Relaxed surfaces of CsZn2P2 (I4/mmm)

Miller indices refer to the conventional cell with roughly a = 3.9 Å, c = 15.6 Å. A slab's termination, or an adsorbate's site, needn't be the most stable one. Unless it was free, the lattice is the bulk crystal's, which may come from another functional.

A (114) slab (12 Cs, 24 P and 24 Zn atoms), relaxed in r2SCAN:
60
Lattice="9.8775 0 0 -3.1488 10.7002 0 0 0 29.9062" pbc="T T F"
P 6.857 9.772 8.173
P 8.71 2.25 8.492
Zn -0.64 4.436 8.577
Zn -1.489 8.215 8.616
Cs 5.053 1.415 8.868
P 0.61 1.005 9.229
Cs 3.474 6.898 9.175
P -0.369 6.458 9.457
Zn 6.151 9.09 10.336
Zn 7.727 3.289 10.517
P 5.764 4.541 10.57
Zn 7.415 6.251 10.638
P 3.944 9.968 10.744
Zn 8.778 0.948 10.861
Cs 2.172 3.525 11.552
Cs 0.664 9.015 11.714
P 6.986 7.944 12.224
P 8.553 2.527 12.602
Zn 5.464 5.964 12.668
Zn 4.6 8.617 12.686
Zn 6.952 0.613 12.81
Zn 6.21 3.306 12.765
P 3.13 6.685 12.888
P 4.668 1.445 13
Cs -0.274 5.749 13.787
Cs 1.249 0.369 13.96
P 6.099 4.763 14.7
P 4.515 10.01 14.711
Zn 3.754 5.44 14.891
Zn 3.001 8.107 14.906
Zn 5.377 0.172 15
Zn 4.624 2.839 15.015
P 2.279 3.515 15.207
P 0.714 8.969 15.195
Cs 7.129 7.91 15.946
Cs 8.652 2.53 16.119
P 3.71 6.834 16.906
P 5.248 1.593 17.018
Zn 2.168 4.973 17.141
Zn 1.426 7.666 17.097
Zn 2.914 2.314 17.238
Zn 0.629 10.362 17.22
P -0.175 5.752 17.304
P 1.392 0.335 17.682
Cs 4.565 9.964 18.192
Cs 6.206 4.754 18.355
Zn -0.4 7.33 19.045
P 1.285 9.011 19.162
Zn 0.963 2.028 19.268
P 2.614 3.738 19.336
Zn 0.651 4.99 19.389
Zn -0.921 9.889 19.57
P 8.747 1.821 20.449
Cs 4.904 1.381 20.731
P -2.11 7.273 20.677
Cs 3.325 6.864 21.038
Zn -0.01 0.063 21.29
Zn -0.859 3.843 21.329
P -0.332 6.029 21.415
P -1.627 9.207 21.733

A (114) slab (6 Cs, 12 P and 12 Zn atoms), relaxed in r2SCAN with the first 10 atoms held:
30
Lattice="5.5769 0 0 2.7885 9.4757 0 0 0 29.0569" pbc="T T F"
Cs 2.788 6.193 12.699
P 2.788 2.622 13.548
Zn 1.394 0.635 13.826
Zn 4.183 0.635 13.826
P 5.577 8.124 14.104
Cs 5.577 4.552 14.953
P 5.577 0.981 15.802
Zn 4.183 8.469 16.08
Zn 6.971 8.469 16.08
P 2.788 6.482 16.358
Cs 5.577 0.52 8.156
P 2.788 5.899 8.721
P 2.788 2.154 9.534
Zn 1.482 4.279 9.628
Zn 4.095 4.279 9.628
Cs 5.577 7.776 10.342
P 5.577 4.282 11.414
Zn 1.411 2.262 11.554
Zn 4.166 2.262 11.554
P 5.577 0.283 11.82
Cs 2.788 2.78 17.083
P 5.577 8.813 18.069
Zn 4.192 6.834 18.332
Zn 6.962 6.834 18.332
P 5.577 4.684 18.579
Cs 5.577 1.052 19.717
Zn 4.222 4.99 20.349
Zn 6.932 4.99 20.349
P 2.788 7.205 20.334
P 2.788 5.569 21.943

A (001) slab (4 Cs, 8 P and 8 Zn atoms), relaxed in r2SCAN:
20
Lattice="5.5769 0 0 0 5.5769 0 0 0 31.7014" pbc="T T F"
Cs 0 0 8.553
P 2.788 0 10.578
P 0 2.788 10.578
Zn 1.394 1.394 12.032
Zn 4.183 1.394 12.032
Zn 1.394 4.183 12.032
Zn 4.183 4.183 12.032
P 0 0 13.48
P 2.788 2.788 13.465
Cs 2.788 0 15.851
Cs 0 2.788 15.851
P 0 0 18.236
P 2.788 2.788 18.221
Zn 1.394 1.394 19.67
Zn 4.183 1.394 19.67
Zn 1.394 4.183 19.67
Zn 4.183 4.183 19.67
P 2.788 0 21.123
P 0 2.788 21.123
Cs 2.788 2.788 23.148

A (211) slab (6 Cs, 12 P and 12 Zn atoms), relaxed in r2SCAN with the first 12 atoms held:
30
Lattice="8.1524 0 0 -2.8613 8.3408 0 0 0 26.3461" pbc="T T F"
P 4.001 3.237 11.148
P 0.336 4.776 11.694
Zn 3.122 1.071 11.859
Cs 5.291 6.476 12.297
Zn 2.169 3.541 12.735
P 2.094 8.176 12.9
P 1.29 1.375 13.446
Zn 1.215 6.01 13.611
Cs 6.245 3.075 14.049
Zn 3.122 0.139 14.487
P 3.048 4.774 14.652
P -0.618 6.314 15.198
P 1.494 3.569 8.047
P 2.648 5.448 8.061
Cs 6.181 4.941 8.363
Zn 1.121 6.999 8.557
Zn 2.858 2.159 9.332
P -0.466 8.19 9.598
Zn 2.18 4.572 10.247
Cs 7.301 1.576 10.393
Zn 0.902 6.991 11.205
Zn 2.481 2.56 15.141
Cs 4.235 7.975 15.953
Zn 1.204 4.979 16.1
P 3.849 1.36 16.748
Zn 0.525 7.392 17.014
Zn 2.263 2.552 17.789
Cs 5.355 4.61 17.983
P 0.736 4.103 18.285
P 1.89 5.982 18.299
